Relaxed structures: I-42d SiO2(100) on Fm-3m MgS(100)

3 cells of SiO2(100) on 8 of MgS(100), with [001] along [011]; the film is strained by +0.4% and +0.0% in the plane and −0.4% along its normal. The learned potential PET-MAD placed the film on the substrate, for up to three pairs of terminations. DFT then relaxed up to 6 Å on each side of the interface, with the rest of the substrate held and the rest of the film rigid, and the same atoms of each slab alone.

The interface (56 Mg, 96 O, 56 S and 48 Si atoms), relaxed in r2SCAN+rVV10:
256
Lattice="7.3259 0 0 0 14.6518 0 0 0 50.4" pbc="T T F"
S 1.83 1.828 6.664
S 5.493 1.828 6.664
S 1.83 5.491 6.664
S 5.493 5.491 6.664
S 1.83 9.153 6.664
S 5.493 9.153 6.664
S 1.83 12.816 6.664
S 5.493 12.816 6.664
Mg 3.66 -0.001 6.847
Mg 7.323 -0.001 6.847
Mg 3.66 3.662 6.847
Mg 7.323 3.662 6.847
Mg 3.66 7.325 6.847
Mg 7.323 7.325 6.847
Mg 3.66 10.988 6.847
Mg 7.323 10.988 6.847
Mg 1.831 1.831 9.275
Mg 5.494 1.831 9.275
Mg 1.831 5.494 9.275
Mg 5.494 5.494 9.275
Mg 1.831 9.156 9.275
Mg 5.494 9.156 9.275
Mg 1.831 12.819 9.275
Mg 5.494 12.819 9.275
S -0.001 3.66 9.355
S 3.662 3.66 9.355
S -0.001 7.323 9.355
S 3.662 7.323 9.355
S -0.001 10.986 9.355
S 3.662 10.986 9.355
S -0.001 14.649 9.355
S 3.662 14.649 9.355
Mg 0 0 11.919
Mg 3.663 0 11.919
S 1.831 1.831 11.919
S 5.494 1.831 11.919
Mg 0 3.663 11.919
Mg 3.663 3.663 11.919
S 1.831 5.494 11.919
S 5.494 5.494 11.919
Mg 0 7.326 11.919
Mg 3.663 7.326 11.919
S 1.831 9.157 11.919
S 5.494 9.157 11.919
Mg 0 10.989 11.919
Mg 3.663 10.989 11.919
S 1.831 12.82 11.919
S 5.494 12.82 11.919
S 0 0 14.509
S 3.663 0 14.509
Mg 1.831 1.831 14.509
Mg 5.494 1.831 14.509
S 0 3.663 14.509
S 3.663 3.663 14.509
Mg 1.831 5.494 14.509
Mg 5.494 5.494 14.509
S 0 7.326 14.509
S 3.663 7.326 14.509
Mg 1.831 9.157 14.509
Mg 5.494 9.157 14.509
S 0 10.989 14.509
S 3.663 10.989 14.509
Mg 1.831 12.82 14.509
Mg 5.494 12.82 14.509
Mg 0 0 17.099
Mg 3.663 0 17.099
S 1.831 1.831 17.099
S 5.494 1.831 17.099
Mg 0 3.663 17.099
Mg 3.663 3.663 17.099
S 1.831 5.494 17.099
S 5.494 5.494 17.099
Mg 0 7.326 17.099
Mg 3.663 7.326 17.099
S 1.831 9.157 17.099
S 5.494 9.157 17.099
Mg 0 10.989 17.099
Mg 3.663 10.989 17.099
S 1.831 12.82 17.099
S 5.494 12.82 17.099
Mg 5.54 5.506 19.54
Mg 5.477 12.785 19.528
Mg 5.577 9.18 19.582
S 7.236 14.598 19.627
Mg 1.843 1.813 19.68
Mg 5.424 1.825 19.737
S 7.26 3.691 19.695
S 0.001 7.344 19.683
S 7.292 11.002 19.742
Mg 1.828 12.802 19.714
S 3.673 14.605 19.703
S 3.668 3.726 19.764
Mg 1.789 5.521 19.795
Mg 1.791 9.194 19.807
S 3.765 10.992 19.849
S 3.83 7.315 19.904
Mg 7.262 0.057 22.127
S 1.662 1.777 22.12
S 5.459 1.728 22.249
Mg 7.314 3.553 22.248
S 1.759 13.019 22.176
S 1.745 5.423 22.301
S 2.101 9.229 22.255
Mg 3.635 7.109 22.415
Mg 3.513 0.219 22.549
Mg 3.45 3.532 22.61
Mg 3.357 11.252 22.81
S 5.613 4.985 23.427
Mg 0.549 11.048 23.358
S 5.557 12.848 23.492
Mg 1.167 7.418 23.695
S 6.446 8.908 23.849
O 3.076 7.23 24.276
O 3.003 2.915 24.358
O 2.077 11.446 24.484
O 4.05 0.454 24.802
O 4.125 10.207 25.169
Si 4.879 13.788 25.337
Si 3.691 2.002 25.413
Si 5.309 4.359 25.47
Si 5.297 9.181 25.607
Si 3.549 6.746 25.72
Si 3.072 11.334 25.705
O 5.102 2.772 25.824
O 4.019 5.22 25.884
O 3.889 12.716 26.034
O 4.703 7.801 26.229
O 5.992 14.28 26.406
O 6.469 4.92 26.457
O 2.224 6.7 26.621
O 2.777 1.642 26.711
O 6.126 9.973 26.76
O 2.34 10.881 27.063
O 0.827 3.344 27.436
O 0.649 12.918 27.361
O 0.645 8.336 27.512
Si 6.976 14.147 27.71
Si 1.645 2.015 27.795
O 0.56 0.81 27.938
Si 7.13 4.499 27.875
Si 1.473 7.044 27.978
Si 6.973 9.456 28.034
Si 1.447 11.737 28.103
O 0.559 5.81 28.465
O 0.388 10.7 28.752
O 6.115 3.994 29.05
O 6.055 8.732 29.126
O 6.135 13.79 29.055
O 2.404 2.396 29.168
O 2.49 7.45 29.154
O 2.432 12.355 29.209
O 4.324 0.784 29.845
O 4.296 5.653 29.836
O 4.32 10.556 29.817
Si 3.401 1.998 30.354
Si 5.229 4.439 30.353
Si 3.401 6.882 30.354
Si 5.229 9.323 30.353
Si 3.401 11.766 30.354
Si 5.229 14.207 30.353
O 4.312 3.22 30.882
O 4.312 8.104 30.882
O 4.312 12.988 30.882
O 6.149 0.082 31.568
O 2.478 1.47 31.567
O 6.149 4.966 31.568
O 2.478 6.354 31.567
O 6.149 9.85 31.568
O 2.478 11.238 31.567
O 0.653 3.219 32.263
O 0.653 8.103 32.263
O 0.653 12.987 32.263
Si 1.566 1.997 32.787
Si 7.064 4.44 32.788
Si 1.566 6.881 32.787
Si 7.064 9.324 32.788
Si 1.566 11.765 32.787
Si 7.064 14.208 32.788
O 0.649 0.778 33.316
O 0.649 5.662 33.316
O 0.649 10.546 33.316
O 2.486 2.524 34.002
O 6.141 3.912 34
O 2.486 7.408 34.002
O 6.141 8.796 34
O 2.486 12.292 34.002
O 6.141 13.68 34
O 4.316 0.777 34.697
O 4.316 5.661 34.697
O 4.316 10.545 34.697
Si 3.401 1.998 35.221
Si 5.229 4.439 35.221
Si 3.401 6.882 35.221
Si 5.229 9.323 35.221
Si 3.401 11.766 35.221
Si 5.229 14.207 35.221
O 4.312 3.22 35.749
O 4.312 8.104 35.749
O 4.312 12.988 35.749
O 6.149 0.082 36.436
O 2.478 1.47 36.434
O 6.149 4.966 36.436
O 2.478 6.354 36.434
O 6.149 9.85 36.436
O 2.478 11.238 36.434
O 0.653 3.219 37.131
O 0.653 8.103 37.131
O 0.653 12.987 37.131
Si 1.566 1.997 37.655
Si 7.064 4.44 37.655
Si 1.566 6.881 37.655
Si 7.064 9.324 37.655
Si 1.566 11.765 37.655
Si 7.064 14.208 37.655
O 0.649 0.778 38.183
O 0.649 5.662 38.183
O 0.649 10.546 38.183
O 2.475 2.516 38.887
O 6.143 3.916 38.876
O 2.475 7.4 38.887
O 6.143 8.8 38.876
O 2.475 12.284 38.887
O 6.143 13.684 38.876
O 4.449 0.901 39.586
O 4.449 5.785 39.586
O 4.449 10.668 39.586
Si 3.466 2.071 40.073
Si 5.288 4.506 40.116
Si 3.466 6.955 40.073
Si 5.288 9.39 40.116
Si 3.466 11.839 40.073
Si 5.288 14.274 40.116
O 4.263 3.353 40.614
O 4.263 8.237 40.614
O 4.263 13.121 40.614
O 6.274 0.09 41.302
O 2.553 1.426 41.289
O 6.274 4.974 41.302
O 2.553 6.31 41.289
O 6.274 9.858 41.302
O 2.553 11.194 41.289
O 0.641 3.123 41.927
O 0.641 8.007 41.927
O 0.641 12.891 41.927
Si 1.217 1.687 42.087
Si 1.217 6.571 42.087
Si 1.217 11.455 42.087
Si 6.888 4.241 42.67
Si 6.888 9.125 42.67
Si 6.888 14.009 42.67
O 0.707 0.565 43.042
O 0.707 5.449 43.042
O 0.707 10.333 43.042
O 6.002 3.638 43.737
O 6.002 8.521 43.737
O 6.002 13.405 43.737

The strained slab of I-42d SiO2(100) alone (96 O and 48 Si atoms), relaxed in r2SCAN+rVV10:
144
Lattice="7.3259 0 0 0 14.6518 0 0 0 33.6" pbc="T T F"
O 4.306 7.902 7.712
O 4.189 12.96 7.824
O 4.394 2.9 7.907
O 3.993 10.332 8.545
O 4.056 5.433 8.683
Si 3.632 6.949 8.893
Si 4.798 8.988 8.866
Si 3.613 11.832 8.901
Si 4.834 4.076 8.993
Si 3.655 2.061 9.134
Si 4.841 13.81 9.088
O 2.058 6.884 9.236
O 6.29 9.459 9.229
O 6.393 14.199 9.23
O 4.069 0.539 9.297
O 2.049 2.048 9.258
O 6.353 4.503 9.275
O 2.047 11.802 9.263
O 4.285 7.95 10.055
O 4.422 12.596 10.134
O 4.241 3.16 10.235
O 1.093 8.887 10.567
Si 1.381 2.425 10.693
O 1.137 4.014 10.659
Si 7.081 4.813 10.698
Si 1.411 7.315 10.669
Si 7.04 9.699 10.659
Si 1.398 12.196 10.698
O 1.143 13.787 10.664
Si 7.076 14.569 10.668
O 0.042 1.504 10.837
O 0.084 6.389 10.875
O 0.072 11.268 10.879
O 2.362 2.234 11.937
O 6.219 4.155 11.893
O 2.399 7.196 11.92
O 6.192 9.035 11.865
O 2.392 12.05 11.932
O 6.185 13.929 11.858
O 4.324 0.787 12.639
O 4.314 5.664 12.628
O 4.315 10.547 12.637
Si 3.401 2 13.131
Si 5.229 4.441 13.13
Si 3.401 6.883 13.131
Si 5.229 9.325 13.13
Si 3.401 11.767 13.131
Si 5.229 14.209 13.13
O 4.313 3.222 13.659
O 4.313 8.106 13.659
O 4.313 12.99 13.659
O 6.15 0.084 14.345
O 2.479 1.472 14.343
O 6.15 4.968 14.345
O 2.479 6.356 14.343
O 6.15 9.852 14.345
O 2.479 11.239 14.343
O 0.653 3.221 15.04
O 0.653 8.105 15.04
O 0.653 12.989 15.04
Si 1.566 1.999 15.564
Si 7.064 4.441 15.564
Si 1.566 6.883 15.564
Si 7.064 9.325 15.564
Si 1.566 11.767 15.564
Si 7.064 14.209 15.564
O 0.65 0.78 16.092
O 0.65 5.664 16.092
O 0.65 10.548 16.092
O 2.487 2.526 16.779
O 6.142 3.914 16.777
O 2.487 7.41 16.779
O 6.142 8.797 16.777
O 2.487 12.294 16.779
O 6.142 13.681 16.777
O 4.316 0.779 17.474
O 4.316 5.663 17.474
O 4.316 10.547 17.474
Si 3.401 2 17.998
Si 5.229 4.441 17.998
Si 3.401 6.883 17.998
Si 5.229 9.325 17.998
Si 3.401 11.767 17.998
Si 5.229 14.209 17.998
O 4.313 3.222 18.526
O 4.313 8.106 18.526
O 4.313 12.99 18.526
O 6.15 0.084 19.212
O 2.479 1.472 19.211
O 6.15 4.968 19.212
O 2.479 6.356 19.211
O 6.15 9.852 19.212
O 2.479 11.239 19.211
O 0.653 3.221 19.907
O 0.653 8.105 19.907
O 0.653 12.989 19.907
Si 1.566 1.999 20.432
Si 7.064 4.441 20.432
Si 1.566 6.883 20.432
Si 7.064 9.325 20.432
Si 1.566 11.767 20.432
Si 7.064 14.209 20.432
O 0.65 0.78 20.96
O 0.65 5.664 20.96
O 0.65 10.548 20.96
O 2.476 2.518 21.664
O 6.144 3.918 21.653
O 2.476 7.401 21.664
O 6.144 8.802 21.653
O 2.476 12.285 21.664
O 6.144 13.685 21.653
O 4.45 0.902 22.363
O 4.45 5.786 22.363
O 4.45 10.67 22.363
Si 3.467 2.073 22.85
Si 3.467 6.957 22.85
Si 3.467 11.841 22.85
Si 5.289 4.508 22.893
Si 5.289 9.392 22.893
Si 5.289 14.276 22.893
O 4.264 3.355 23.39
O 4.264 8.239 23.39
O 4.264 13.123 23.39
O 6.274 0.092 24.079
O 2.553 1.428 24.066
O 6.274 4.976 24.079
O 2.553 6.312 24.066
O 6.274 9.86 24.079
O 2.553 11.195 24.066
O 0.642 3.125 24.704
O 0.642 8.009 24.704
O 0.642 12.893 24.704
Si 1.217 1.689 24.863
Si 1.217 6.573 24.863
Si 1.217 11.457 24.863
Si 6.888 4.243 25.447
Si 6.888 9.127 25.447
Si 6.888 14.011 25.447
O 0.707 0.567 25.819
O 0.707 5.451 25.819
O 0.707 10.335 25.819
O 6.002 3.639 26.514
O 6.002 8.523 26.514
O 6.002 13.407 26.514
